Relaxed structures from a DFT study of one Ti atom on free-standing monolayer 1H-WS2 with O in place of one S of the upper face

They can include metastable forms and reference structures, such as a clean host or a free molecule. Learned potentials proposed many of the starting structures, and made any amorphous part.

A slab (OS53TiW27, net moment 2 μB), relaxed in r2SCAN+rVV10:
82
Lattice="14.2655 8.2362 0 -14.2655 8.2362 0 0 0 17" pbc="T T F"
S -0.001 16.47 6.287
S -1.6 2.744 6.384
S 1.598 2.744 6.384
S 4.76 2.747 6.424
S -6.344 5.49 6.433
S -3.176 5.487 6.427
S -0.001 5.493 6.412
S 3.174 5.487 6.427
S 6.341 5.49 6.433
S 9.509 5.489 6.422
S -11.089 8.248 6.387
S -7.928 8.238 6.432
S -4.758 8.234 6.435
S -1.589 8.231 6.431
S 1.587 8.231 6.431
S 4.756 8.234 6.435
S 7.926 8.238 6.432
S 11.087 8.247 6.387
S -6.34 10.979 6.434
S -3.166 10.976 6.431
S -0.001 10.961 6.419
S 3.163 10.976 6.431
S 6.338 10.98 6.434
S 9.503 10.983 6.424
S -1.583 13.711 6.402
S 1.58 13.711 6.403
S 4.754 13.725 6.422
W -1.557 0.901 7.907
W 1.555 0.901 7.908
W -0.002 14.695 7.906
W -3.164 3.646 7.979
W -0.001 3.642 7.953
W 3.161 3.647 7.979
W -6.341 3.66 7.994
W 6.339 3.66 7.994
W -11.106 6.428 7.965
W -7.934 6.406 7.991
W -4.757 6.401 7.995
W -1.585 6.394 7.986
W 1.583 6.394 7.986
W 4.754 6.401 7.995
W 7.931 6.406 7.991
W 11.104 6.427 7.965
W -3.171 9.148 7.996
W -0.001 9.143 7.993
W 3.169 9.148 7.996
W -9.53 9.153 7.982
W -6.344 9.15 7.997
W 6.342 9.15 7.997
W 9.528 9.153 7.982
W -4.75 11.897 7.991
W -1.565 11.885 7.979
W 1.563 11.885 7.979
W 4.748 11.897 7.992
O -0.001 0.049 9.042
S -4.745 2.741 9.549
S -1.556 2.691 9.515
S 1.553 2.691 9.515
S 4.743 2.741 9.549
S -9.53 5.501 9.542
S -3.164 5.472 9.549
S -0.001 5.461 9.537
S 3.162 5.472 9.549
S 9.528 5.501 9.542
S -11.165 8.243 9.532
S 11.163 8.243 9.532
S -1.565 13.781 9.543
S 1.562 13.781 9.543
S -6.346 5.491 9.556
S 6.344 5.491 9.556
S -7.944 8.238 9.552
S -4.758 8.232 9.56
S -1.586 8.222 9.554
S 1.584 8.222 9.554
S 4.756 8.233 9.56
S 7.942 8.238 9.552
S -6.339 10.983 9.556
S -3.16 10.988 9.551
S -0.001 10.974 9.559
S 3.158 10.988 9.552
S 6.337 10.983 9.556
Ti -0.001 15.359 10.713

A slab (OS53TiW27, net moment 2 μB), relaxed in r2SCAN+rVV10:
82
Lattice="14.2655 8.2362 0 -14.2655 8.2362 0 0 0 17" pbc="T T F"
S 0.001 16.455 6.098
S -11.1 8.249 6.246
S 11.097 8.248 6.241
S -1.579 13.71 6.232
S 1.579 13.711 6.234
S -1.575 2.746 6.289
S 1.572 2.749 6.292
S -4.747 2.755 6.292
S 4.744 2.754 6.294
S -9.504 5.487 6.266
S -6.338 5.494 6.294
S -3.173 5.489 6.297
S 0 5.491 6.308
S 3.172 5.489 6.296
S 6.335 5.492 6.293
S 9.502 5.486 6.263
S -7.936 8.242 6.288
S -4.761 8.232 6.297
S -1.589 8.23 6.296
S 1.588 8.231 6.295
S 4.758 8.233 6.297
S 7.932 8.242 6.285
S -6.348 10.979 6.288
S -3.173 10.977 6.278
S 0 10.968 6.273
S 3.171 10.978 6.279
S 6.344 10.98 6.288
W -0.001 14.695 7.748
W -7.937 6.409 7.846
W 7.935 6.408 7.843
W -12.76 9.081 7.757
W 12.755 9.078 7.753
W -9.535 9.152 7.845
W 9.532 9.151 7.841
W -4.753 11.901 7.839
W -1.578 11.904 7.827
W 1.576 11.905 7.828
W 4.751 11.901 7.841
W -3.157 14.645 7.802
W 3.155 14.645 7.805
W -6.342 3.66 7.854
W -3.163 3.664 7.858
W -0.005 3.672 7.867
W 3.162 3.667 7.859
W 6.339 3.66 7.854
W -4.755 6.404 7.864
W -1.598 6.405 7.866
W 1.599 6.407 7.864
W 4.754 6.404 7.863
W -6.35 9.153 7.855
W -3.174 9.158 7.853
W 0 9.153 7.854
W 3.172 9.158 7.854
W 6.348 9.153 7.854
O -0.004 16.432 8.85
S -1.582 2.637 9.422
S 1.576 2.644 9.42
S -6.354 5.492 9.417
S -3.174 5.482 9.437
S 3.173 5.485 9.437
S 6.353 5.493 9.416
S -11.169 8.225 9.371
S -7.949 8.237 9.411
S -4.761 8.243 9.42
S 4.761 8.243 9.419
S 7.948 8.236 9.408
S 11.164 8.224 9.368
S -1.592 8.252 9.42
S 1.59 8.252 9.421
S -9.517 10.975 9.414
S -6.336 10.987 9.413
S -3.161 11.002 9.403
S -0.001 11 9.4
S 3.159 11.002 9.405
S 6.334 10.986 9.413
S 9.515 10.973 9.412
S -4.729 13.738 9.391
S 4.727 13.738 9.394
S -1.547 13.777 9.358
S 1.544 13.777 9.36
S 0.002 5.571 9.489
Ti -0.012 3.679 10.902

A slab (OS53TiW27, net moment 2 μB), relaxed in r2SCAN+rVV10:
82
Lattice="14.2655 8.2362 0 -14.2655 8.2362 0 0 0 17" pbc="T T F"
S 0.01 0.015 6.285
S -4.761 2.77 6.417
S -1.589 2.766 6.4
S 1.611 2.761 6.385
S 4.772 2.764 6.422
S -9.496 5.504 6.411
S -6.331 5.511 6.43
S -3.166 5.503 6.429
S 0.011 5.507 6.42
S 3.183 5.502 6.43
S 6.351 5.507 6.432
S 9.52 5.506 6.42
S 1.596 8.249 6.431
S -11.078 8.263 6.382
S -7.914 8.256 6.425
S -4.744 8.253 6.434
S -1.575 8.25 6.432
S 4.764 8.25 6.434
S 7.935 8.258 6.429
S 11.094 8.261 6.4
S -6.327 10.998 6.431
S -3.155 10.996 6.43
S 0.01 10.99 6.422
S 3.177 10.994 6.425
S 6.346 10.996 6.43
S -1.567 13.729 6.385
S 1.589 13.73 6.382
W -1.528 0.904 7.903
W 1.571 0.912 7.905
W 0.014 14.688 7.905
W -6.335 3.679 7.991
W -3.179 3.663 7.977
W 0.026 3.655 7.963
W 3.174 3.658 7.98
W 6.352 3.675 7.992
W -11.1 6.43 7.951
W -7.924 6.426 7.984
W -4.746 6.422 7.995
W -1.576 6.415 7.99
W 1.594 6.414 7.989
W 4.765 6.418 7.995
W 7.941 6.425 7.99
W -9.514 9.166 7.977
W -6.332 9.168 7.994
W -3.157 9.168 7.995
W 0.012 9.166 7.992
W 3.178 9.168 7.994
W 6.349 9.167 7.995
W 9.522 9.189 7.977
W -4.739 11.917 7.989
W -1.563 11.926 7.979
W 1.589 11.924 7.977
W 4.757 11.918 7.984
W -3.134 14.653 7.963
O -14.214 8.228 9.039
S -1.536 2.713 9.54
S 1.569 2.696 9.53
S 4.758 2.752 9.547
S -9.525 5.52 9.535
S -3.158 5.493 9.55
S 0.012 5.483 9.54
S 3.175 5.489 9.55
S 9.541 5.516 9.54
S 11.165 8.242 9.54
S -11.146 8.251 9.513
S -7.933 8.254 9.548
S 7.949 8.256 9.55
S -3.147 11.01 9.55
S 0.014 11.007 9.547
S 3.169 11.011 9.547
S -1.532 13.797 9.53
S 1.565 13.795 9.513
S -4.75 2.764 9.557
S -6.341 5.512 9.552
S 6.355 5.506 9.554
S -1.573 8.248 9.554
S 1.595 8.246 9.554
S -4.745 8.254 9.558
S 4.763 8.251 9.558
S -6.326 11 9.554
S 6.34 11.003 9.552
Ti -0.95 0.568 10.715

A slab (OS53TiW27, net moment 2 μB), relaxed in r2SCAN+rVV10:
82
Lattice="14.2655 8.2362 0 -14.2655 8.2362 0 0 0 17" pbc="T T F"
Ti 12.583 9.174 6.134
S -14.197 8.22 7.439
S 11.008 8.216 7.601
S 1.617 2.743 7.675
S -1.594 2.778 7.664
S 4.767 2.751 7.727
S -9.509 5.491 7.718
S -6.347 5.498 7.735
S -3.18 5.497 7.726
S 0.01 5.5 7.716
S 3.176 5.493 7.732
S 6.337 5.491 7.737
S -7.926 8.24 7.734
S -4.759 8.239 7.741
S -1.587 8.236 7.735
S 1.588 8.239 7.737
S 4.75 8.237 7.744
S 7.904 8.237 7.722
S -11.079 8.251 7.683
S -6.342 10.978 7.738
S -3.171 10.975 7.729
S 0.003 10.971 7.723
S 3.166 10.981 7.732
S 6.33 10.984 7.735
S 9.488 10.99 7.704
S -4.766 13.712 7.712
S -1.573 13.705 7.664
S 1.577 13.714 7.684
W 1.543 0.89 9.195
W 0.028 3.635 9.248
W 12.733 9.111 9.151
W -3.142 14.638 9.241
W -0.013 14.707 9.186
W -3.187 3.642 9.268
W 3.168 3.648 9.28
W -6.344 3.662 9.291
W 6.342 3.662 9.3
W -11.115 6.421 9.251
W -7.937 6.41 9.294
W -4.758 6.405 9.299
W -1.584 6.396 9.286
W 1.586 6.402 9.293
W 4.755 6.404 9.304
W 7.932 6.41 9.286
W -9.525 9.154 9.284
W -6.345 9.152 9.304
W -3.169 9.152 9.3
W 0 9.15 9.297
W 3.166 9.157 9.304
W 6.339 9.154 9.3
W 9.508 9.163 9.264
W -4.752 11.898 9.292
W -1.576 11.909 9.273
W 1.575 11.911 9.28
W 4.744 11.905 9.293
O -0.012 0.01 10.232
S -1.553 2.664 10.774
S 1.558 2.681 10.812
S -9.545 5.511 10.842
S -3.163 5.465 10.846
S 0 5.454 10.835
S 9.544 5.51 10.833
S -11.171 8.244 10.813
S 7.947 8.241 10.849
S 11.175 8.25 10.769
S -0.003 10.999 10.848
S 9.519 10.974 10.845
S -1.544 13.788 10.803
S 1.534 13.795 10.804
S 4.743 2.74 10.854
S -6.349 5.491 10.859
S 3.163 5.472 10.857
S 6.351 5.496 10.861
S -7.947 8.239 10.859
S -4.755 8.235 10.865
S -1.584 8.225 10.857
S 1.581 8.232 10.863
S 4.754 8.239 10.866
S -6.335 10.987 10.864
S -3.155 10.999 10.852
S 3.154 11.003 10.858
S 6.335 10.99 10.858

A slab (OS53TiW27), relaxed in r2SCAN+rVV10:
82
Lattice="14.2655 8.2362 0 -14.2655 8.2362 0 0 0 17" pbc="T T F"
S -0.002 15.803 5.894
Ti -0.001 0.899 7.287
S -1.587 2.718 7.938
S 1.585 2.717 7.938
S -1.569 13.786 7.934
S 1.567 13.786 7.934
S -4.767 2.757 7.969
S 4.765 2.757 7.969
S -9.515 5.514 7.962
S -6.344 5.511 7.973
S -3.173 5.498 7.969
S -0.001 5.493 7.964
S 3.171 5.498 7.969
S 6.342 5.511 7.973
S 9.513 5.514 7.962
S -11.13 8.261 7.958
S -7.936 8.258 7.973
S -4.754 8.258 7.974
S -1.586 8.255 7.968
S 1.584 8.255 7.968
S 4.752 8.258 7.974
S 7.934 8.258 7.973
S 11.128 8.261 7.958
S -6.338 11.001 7.973
S -3.16 11.016 7.965
S -0.001 11.013 7.959
S 3.158 11.016 7.965
S 6.336 11.001 7.973
W -0.001 14.84 9.406
W -0.001 3.649 9.526
W -6.343 3.679 9.535
W -3.172 3.654 9.525
W 3.17 3.654 9.525
W 6.34 3.679 9.535
W -11.115 6.443 9.511
W -7.933 6.427 9.534
W -4.753 6.421 9.533
W -1.584 6.413 9.526
W 1.582 6.413 9.526
W 4.751 6.421 9.533
W 7.931 6.427 9.534
W 11.113 6.443 9.511
W -12.727 9.097 9.539
W 12.725 9.097 9.538
W -9.529 9.169 9.535
W -6.343 9.17 9.535
W -3.165 9.181 9.531
W -0.001 9.178 9.527
W 3.163 9.181 9.531
W 6.341 9.17 9.535
W 9.527 9.169 9.535
W -4.747 11.923 9.529
W 4.745 11.923 9.529
W -1.569 11.95 9.518
W 1.567 11.95 9.518
O -0.001 0.032 10.608
S -1.505 13.841 11.039
S 1.503 13.841 11.039
S -1.555 2.722 11.09
S 1.553 2.722 11.09
S -4.747 2.762 11.096
S 4.744 2.762 11.096
S -9.534 5.518 11.086
S -6.343 5.511 11.097
S -3.166 5.487 11.089
S -0.001 5.485 11.083
S 3.163 5.487 11.089
S 6.341 5.511 11.097
S 9.532 5.518 11.086
S -11.127 8.235 11.106
S 11.125 8.235 11.106
S -7.935 8.257 11.097
S -4.75 8.258 11.094
S -1.582 8.253 11.089
S 1.58 8.253 11.089
S 4.748 8.258 11.094
S 7.933 8.257 11.097
S -6.334 11.004 11.095
S -3.149 11.027 11.088
S -0.001 11.026 11.083
S 3.147 11.027 11.088
S 6.332 11.004 11.095

A slab (OS53TiW27, net moment 2 μB), relaxed in r2SCAN+rVV10:
82
Lattice="14.2655 8.2362 0 -14.2655 8.2362 0 0 0 17" pbc="T T F"
Ti -0.006 2.084 5.94
S -0.001 0.034 7.733
S -4.76 2.747 7.92
S -1.565 2.72 7.896
S 1.563 2.72 7.895
S 4.758 2.747 7.92
S -6.343 5.49 7.93
S -3.172 5.485 7.927
S -0.001 5.482 7.916
S 3.17 5.485 7.927
S 6.34 5.49 7.93
S -11.1 8.247 7.888
S -7.931 8.238 7.927
S -4.756 8.233 7.935
S -1.587 8.228 7.935
S 1.585 8.228 7.935
S 4.754 8.233 7.935
S 7.929 8.238 7.927
S 11.098 8.247 7.888
S -6.339 10.977 7.929
S -3.167 10.977 7.927
S -0.001 10.969 7.924
S 3.165 10.977 7.927
S 6.337 10.977 7.929
S -4.755 13.723 7.914
S -1.571 13.715 7.888
S 1.569 13.715 7.888
S 4.753 13.723 7.914
W -12.734 9.11 9.424
W 12.732 9.11 9.424
W -0.001 14.706 9.41
W -3.162 3.643 9.481
W -0.001 3.648 9.489
W 3.16 3.643 9.481
W -7.935 6.406 9.487
W -4.756 6.4 9.495
W -1.582 6.391 9.494
W 1.58 6.391 9.494
W 4.754 6.4 9.495
W 7.933 6.406 9.487
W -6.346 9.149 9.495
W -0.001 9.145 9.495
W 6.344 9.149 9.495
W -9.531 9.152 9.479
W -3.169 9.15 9.496
W 3.167 9.15 9.496
W 9.529 9.152 9.479
W -7.925 11.895 9.491
W -4.75 11.898 9.487
W -1.577 11.905 9.479
W 1.574 11.905 9.479
W 4.747 11.898 9.487
W 7.923 11.895 9.491
W -3.149 14.649 9.455
W 3.147 14.649 9.455
O -0.001 16.46 10.489
S -4.745 2.74 11.047
S -1.561 2.677 11.034
S 1.559 2.677 11.033
S 4.743 2.74 11.047
S -11.16 8.233 11.022
S -7.948 8.236 11.049
S 7.946 8.236 11.049
S 11.158 8.233 11.022
S -0.001 10.99 11.048
S -4.729 13.738 11.037
S 4.727 13.738 11.037
S -1.542 13.78 11.014
S 1.54 13.78 11.014
S -6.349 5.489 11.054
S -3.168 5.467 11.053
S -0.001 5.467 11.06
S 3.166 5.466 11.053
S 6.347 5.489 11.054
S -4.758 8.233 11.058
S -1.586 8.226 11.057
S 1.584 8.226 11.057
S 4.756 8.233 11.058
S -6.338 10.983 11.054
S -3.16 10.994 11.052
S 3.158 10.994 11.052
S 6.336 10.983 11.054

A slab (OS53TiW27), relaxed in r2SCAN+rVV10:
82
Lattice="14.2655 8.2362 0 -14.2655 8.2362 0 0 0 17" pbc="T T F"
S -1.584 2.846 6.536
S 11.01 8.184 6.537
S -4.786 2.763 6.562
S -9.516 5.493 6.608
S -6.349 5.51 6.596
S -3.181 5.527 6.598
S 0.006 5.5 6.63
S 6.325 5.483 6.633
S 1.57 8.234 6.637
S 4.729 8.218 6.62
S 7.888 8.227 6.598
S -7.929 8.251 6.62
S -4.753 8.266 6.621
S -1.587 8.252 6.633
S -6.346 10.994 6.637
S 3.155 10.976 6.62
S 6.319 10.978 6.596
S -4.76 13.716 6.63
S -0.031 0.017 6.697
S 1.587 2.692 6.675
S 4.736 2.753 6.65
S 3.154 5.465 6.651
S -11.112 8.25 6.651
S -3.156 11.007 6.651
S -0.016 10.993 6.65
S 1.565 13.733 6.651
S -1.539 13.751 6.675
W -1.74 1.005 8.028
W -6.355 3.669 8.149
W -3.207 3.674 8.13
W 9.48 9.175 8.129
W 3.15 3.641 8.229
W -0.007 3.664 8.185
W 6.332 3.663 8.206
W -11.08 6.396 8.194
W -7.927 6.409 8.171
W -4.766 6.424 8.167
W -1.593 6.412 8.183
W 1.578 6.405 8.205
W 4.742 6.398 8.199
W 7.915 6.408 8.183
W 11.089 6.409 8.186
W 3.161 9.147 8.19
W 6.319 9.15 8.167
W -9.502 9.151 8.201
W -6.342 9.16 8.19
W -3.17 9.165 8.2
W -0.007 9.156 8.206
W -4.759 11.902 8.206
W -1.579 11.922 8.229
W 1.589 11.888 8.201
W 4.751 11.895 8.171
W -12.676 9.088 8.258
W 0.056 14.668 8.258
S -4.777 2.757 9.708
S -1.604 2.752 9.713
S -9.492 5.479 9.744
S -6.343 5.49 9.725
S -3.193 5.486 9.721
S 4.751 8.237 9.75
S 11.079 8.248 9.713
S 7.918 8.257 9.721
S 6.339 10.983 9.724
O 0.521 16.17 9.662
S 1.536 2.698 9.795
S -0.015 5.493 9.754
S 3.159 5.487 9.775
S 6.338 5.499 9.76
S 9.5 5.502 9.754
S -11.039 8.213 9.776
S -7.913 8.228 9.75
S -4.759 8.239 9.75
S -1.594 8.233 9.761
S 1.582 8.239 9.764
S -9.512 10.976 9.776
S -6.345 10.982 9.764
S -3.173 10.992 9.775
S 0.004 10.984 9.776
S 3.183 10.974 9.75
S 1.633 13.688 9.776
S -1.569 13.791 9.795
Ti -0.903 0.52 10.464

A slab (OS53TiW27, net moment 4 μB), relaxed in r2SCAN+rVV10:
82
Lattice="14.2655 8.2362 0 -14.2655 8.2362 0 0 0 17" pbc="T T F"
S -1.579 2.854 6.535
S 11.015 8.193 6.535
S -4.781 2.771 6.561
S 4.742 2.762 6.65
S -9.51 5.502 6.607
S -6.343 5.519 6.595
S -3.175 5.535 6.597
S 0.012 5.509 6.629
S 6.331 5.492 6.632
S 1.576 8.243 6.637
S 4.735 8.227 6.62
S 7.894 8.236 6.597
S -11.105 8.258 6.65
S -7.922 8.26 6.62
S -4.747 8.275 6.62
S -1.581 8.261 6.632
S -6.34 11.003 6.637
S -0.011 11.002 6.65
S 3.161 10.985 6.62
S 6.324 10.987 6.595
S -4.754 13.725 6.629
S -0.024 0.025 6.695
S 1.593 2.701 6.673
S 3.16 5.474 6.65
S -3.15 11.016 6.651
S 1.571 13.741 6.65
S -1.533 13.76 6.674
W -1.733 1.012 8.025
W -6.349 3.677 8.149
W -3.201 3.682 8.129
W 9.486 9.184 8.129
W -0.001 3.672 8.184
W 3.156 3.65 8.228
W 6.338 3.671 8.205
W -11.073 6.405 8.194
W -7.92 6.418 8.17
W -4.76 6.433 8.166
W -1.587 6.421 8.182
W 1.584 6.414 8.204
W 4.748 6.407 8.199
W 7.921 6.417 8.182
W 11.095 6.418 8.184
W -9.496 9.16 8.2
W -6.335 9.169 8.189
W -3.164 9.174 8.199
W -0.001 9.165 8.205
W 3.167 9.156 8.189
W 6.325 9.159 8.166
W -4.753 11.911 8.205
W -1.573 11.931 8.228
W 1.595 11.897 8.201
W 4.757 11.904 8.17
W -12.67 9.097 8.257
W 0.062 14.677 8.257
S -4.771 2.766 9.707
S -1.598 2.76 9.711
S -9.485 5.488 9.743
S -6.337 5.499 9.724
S -3.186 5.494 9.72
O -13.738 7.943 9.659
S -7.907 8.237 9.75
S -4.753 8.247 9.749
S 4.756 8.246 9.749
S 7.924 8.266 9.72
S 11.086 8.257 9.711
S 3.189 10.983 9.75
S 6.345 10.992 9.724
S 1.542 2.707 9.793
S 4.76 2.748 9.775
S -0.01 5.501 9.752
S 3.165 5.495 9.774
S 6.344 5.508 9.76
S 9.506 5.511 9.753
S -11.032 8.222 9.775
S -1.588 8.242 9.76
S 1.588 8.248 9.764
S -6.339 10.991 9.764
S -3.167 11.001 9.774
S 0.01 10.993 9.776
S 1.639 13.697 9.775
S -1.564 13.801 9.794
Ti -0.896 0.529 10.465

A slab (OS53TiW27, net moment 4 μB), relaxed in r2SCAN+rVV10:
82
Lattice="14.2655 8.2362 0 -14.2655 8.2362 0 0 0 17" pbc="T T F"
S -10.853 7.968 5.879
W -11.397 9.092 7.601
S -1.616 2.741 7.847
S 4.627 2.687 7.765
S 1.552 2.799 7.834
S 6.305 5.47 7.83
S 9.498 5.49 7.82
S 4.722 8.244 7.846
S 7.903 8.248 7.825
S -14.057 8.265 7.805
S 11.116 8.257 7.814
S -6.363 10.957 7.848
S 9.48 10.995 7.846
S -1.561 13.738 7.836
S -6.38 5.505 7.877
S -3.201 5.493 7.874
S -0.042 5.487 7.879
S 3.132 5.492 7.856
S -9.584 5.56 7.894
S -7.962 8.237 7.908
S -4.786 8.234 7.881
S -1.611 8.24 7.873
S 1.553 8.235 7.87
S -3.183 10.982 7.855
S -0.015 10.992 7.865
S 3.136 11.002 7.865
S 6.299 11.009 7.851
S 1.577 13.767 7.863
W -1.534 0.892 9.363
W -3.196 3.645 9.42
W -0.064 3.651 9.449
W 3.152 3.669 9.433
W -4.784 6.402 9.442
W -1.616 6.41 9.439
W 1.555 6.396 9.432
W 4.729 6.4 9.4
W 7.906 6.407 9.376
W 11.094 6.418 9.375
W -3.194 9.16 9.432
W -0.026 9.16 9.432
W 3.144 9.16 9.421
W 6.317 9.159 9.399
W 9.504 9.152 9.385
W -7.965 11.865 9.391
W -4.778 11.905 9.399
W -1.601 11.916 9.416
W 1.557 11.924 9.433
W 4.715 11.92 9.425
W 7.893 11.899 9.418
W 0.001 14.686 9.4
W -7.966 6.417 9.45
W -11.178 6.507 9.45
W -9.539 9.145 9.476
W -6.365 9.154 9.45
Ti 1.383 0.808 9.797
O 14.138 8.193 10.562
S 6.331 5.472 10.941
S 9.498 5.512 10.941
S 7.915 8.232 10.945
S 11.124 8.241 10.934
S -1.608 2.682 10.979
S 4.728 2.757 10.985
S -6.373 5.478 10.997
S -3.197 5.472 10.998
S -0.04 5.487 11.005
S 3.158 5.499 10.986
S -7.923 8.21 11.049
S -4.77 8.238 11.003
S -1.611 8.247 10.998
S 1.564 8.239 10.988
S 4.742 8.234 10.966
S -6.374 11.008 10.972
S -3.197 11.008 10.978
S -0.028 11.001 10.989
S 3.141 10.995 10.987
S 6.306 10.983 10.975
S 9.481 10.961 10.97
S -1.597 13.772 10.965
S 1.544 13.779 10.999
S 4.677 13.755 10.987
S 1.548 2.801 11.062
S -11.104 8.238 11.121

A slab (OS53TiW27, net moment 2 μB), relaxed in r2SCAN+rVV10:
82
Lattice="14.2655 8.2362 0 -14.2655 8.2362 0 0 0 17" pbc="T T F"
S -13.984 8.073 6.687
S 1.625 2.729 6.987
S -9.425 5.44 7.019
S 6.278 5.418 7.04
S 0.004 5.524 7.046
S 3.153 5.463 7.04
S -3.155 5.747 6.962
S 7.711 8.093 6.962
S -10.952 8.189 6.951
S -7.865 8.214 7.031
S 1.584 8.234 7.039
S -1.554 8.325 7.04
S -9.496 10.943 7.022
S 3.219 10.939 7.031
S -6.34 10.982 7.039
S -3.155 11.009 7.04
S 0.04 10.986 7.022
S 1.697 13.625 6.951
S -4.783 13.705 7.046
S -1.551 13.699 6.987
S -4.7 2.712 7.132
S -1.587 2.833 7.06
S -6.29 5.474 7.072
S 4.696 8.191 7.054
S 11.018 8.192 7.06
S -4.746 8.309 7.054
S 6.379 10.945 7.072
Ti -1 0.576 8.405
W -11.028 6.366 8.539
W -12.563 9.058 8.465
W 0.139 14.586 8.465
W 3.174 3.607 8.583
W -6.33 3.654 8.648
W 0.072 3.665 8.583
W 7.827 6.329 8.619
W -7.88 6.395 8.606
W 1.584 6.41 8.606
W 4.716 6.354 8.617
W -4.739 6.505 8.634
W -1.568 6.528 8.619
W -9.462 9.109 8.581
W 3.151 9.131 8.615
W 6.262 9.086 8.634
W -6.333 9.177 8.615
W -3.146 9.209 8.617
W 0.031 9.191 8.608
W -7.945 11.849 8.608
W -4.76 11.894 8.606
W -1.538 11.918 8.583
W 1.645 11.874 8.58
W 4.786 11.862 8.607
W -3.139 14.575 8.583
W -3.034 1.751 8.665
W -3.12 4.165 8.651
W 9.098 8.854 8.651
O -13.995 8.079 9.589
S 1.594 2.623 10.105
S -9.484 5.475 10.147
S -11.068 8.182 10.113
S 1.645 13.728 10.113
S -1.475 13.778 10.105
S -4.718 2.724 10.197
S -1.553 2.856 10.176
S 3.139 5.431 10.168
S 6.273 5.404 10.191
S -6.318 5.499 10.189
S 0.019 5.498 10.158
S -7.904 8.222 10.174
S 1.577 8.233 10.182
S 4.678 8.185 10.193
S 11.015 8.152 10.176
S -4.75 8.327 10.193
S -1.544 8.336 10.191
S -9.523 10.923 10.159
S -6.342 10.988 10.182
S -3.135 11.036 10.168
S 0.043 11.021 10.159
S 3.193 10.969 10.174
S 6.344 10.957 10.189
S -4.753 13.705 10.158
S -3.147 5.767 10.313
S 7.697 8.076 10.313

A slab (OS53TiW27, net moment 2 μB), relaxed in r2SCAN+rVV10:
82
Lattice="14.2655 8.2362 0 -14.2655 8.2362 0 0 0 17" pbc="T T F"
S 13.974 8.072 6.687
S -1.636 2.728 6.987
S -6.289 5.417 7.04
S 9.413 5.439 7.019
S -3.164 5.462 7.04
S -0.015 5.524 7.046
S 3.143 5.746 6.962
S -7.722 8.092 6.962
S -1.595 8.234 7.039
S 7.853 8.213 7.031
S 10.941 8.188 6.95
S 1.543 8.325 7.04
S -3.23 10.938 7.03
S 9.484 10.942 7.022
S -0.051 10.986 7.022
S 3.144 11.008 7.04
S 6.329 10.981 7.039
S -1.707 13.624 6.95
S 1.54 13.698 6.987
S 4.772 13.704 7.046
S 4.689 2.712 7.132
S 1.575 2.832 7.059
S 6.279 5.473 7.072
S -11.029 8.191 7.059
S -4.707 8.19 7.054
S 4.735 8.308 7.054
S -6.39 10.944 7.072
Ti 0.989 0.576 8.405
W 11.017 6.365 8.538
W 12.552 9.057 8.465
W -0.15 14.586 8.465
W -3.185 3.607 8.583
W -0.084 3.665 8.583
W 6.319 3.653 8.648
W -7.838 6.328 8.619
W -4.727 6.353 8.617
W -1.595 6.409 8.606
W 7.869 6.394 8.606
W 1.557 6.527 8.619
W 4.728 6.504 8.633
W -9.109 8.853 8.65
W -6.273 9.085 8.633
W -3.162 9.13 8.615
W 9.451 9.109 8.58
W -0.042 9.19 8.607
W 3.134 9.209 8.617
W 6.322 9.176 8.615
W 7.934 11.848 8.607
W -4.797 11.861 8.606
W -1.656 11.874 8.58
W 1.527 11.917 8.583
W 4.749 11.893 8.606
W 3.128 14.574 8.583
W 3.024 1.75 8.665
W 3.108 4.165 8.65
O 13.983 8.078 9.589
S -1.606 2.623 10.105
S 9.473 5.474 10.147
S 11.056 8.182 10.112
S -1.656 13.728 10.112
S 1.464 13.777 10.105
S 4.707 2.722 10.198
S 1.542 2.855 10.176
S -6.284 5.403 10.191
S -3.15 5.431 10.167
S -0.03 5.498 10.158
S 6.307 5.498 10.189
S -11.026 8.151 10.176
S -4.689 8.184 10.193
S -1.589 8.232 10.182
S 7.893 8.221 10.174
S 1.533 8.335 10.191
S 4.739 8.327 10.193
S 9.512 10.922 10.159
S -6.355 10.956 10.189
S -3.204 10.968 10.173
S -0.054 11.02 10.159
S 3.124 11.036 10.167
S 6.331 10.987 10.182
S 4.742 13.704 10.158
S 3.135 5.766 10.313
S -7.708 8.075 10.313
